Relaxed surfaces of Ta5Sb4 (I4/m)

Miller indices refer to the conventional cell with roughly a = 10.2 Å, c = 3.5 Å. A slab's termination, or an adsorbate's site, needn't be the most stable one. Unless it was free, the lattice is the bulk crystal's, which may come from another functional.

A (110) slab with CO added as an adsorbate (COSb8Ta10), relaxed in RPBE with the first 10 atoms held:
20
Lattice="7.1907 0 0 1.7977 7.3695 0 0 0 20.0418" pbc="T T F"
Sb 1.798 5.658 6.174
Sb 5.393 5.658 6.174
Ta 1.798 0.452 6.758
Ta 5.393 0.452 6.758
Sb 3.596 2.647 6.822
Sb 7.191 2.647 6.822
Ta 3.595 4.974 8.432
Ta 7.19 4.974 8.432
Ta 0 0 8.771
Ta 3.595 0 8.771
Ta 1.799 2.397 9.091
Ta 5.392 2.399 9.116
Sb 1.799 4.729 10.713
Sb 5.392 4.735 10.714
Ta 3.594 6.918 10.799
Ta 7.192 6.913 10.906
Sb 3.583 1.726 11.363
Sb 7.203 1.723 11.366
C 7.192 6.652 13.019
O 7.191 6.5 14.172

A (110) slab with CO added as an adsorbate (COSb8Ta10), relaxed in RPBE with the first 10 atoms held:
20
Lattice="7.1907 0 0 1.7977 7.3695 0 0 0 20.0418" pbc="T T F"
Sb 1.798 5.658 6.174
Sb 5.393 5.658 6.174
Ta 1.798 0.452 6.758
Ta 5.393 0.452 6.758
Sb 3.596 2.647 6.822
Sb 7.191 2.647 6.822
Ta 3.595 4.974 8.432
Ta 7.19 4.974 8.432
Ta 0 0 8.771
Ta 3.595 0 8.771
Ta 1.834 2.317 9.06
Ta 5.358 2.42 9.114
Sb 1.818 4.595 10.647
Sb 5.386 4.855 10.69
Ta 3.412 6.939 10.98
Ta 7.417 6.886 11.013
Sb 7.149 1.938 11.306
Sb 3.615 1.625 11.376
C 8.814 6.769 12.534
O 2.688 6.67 13.16
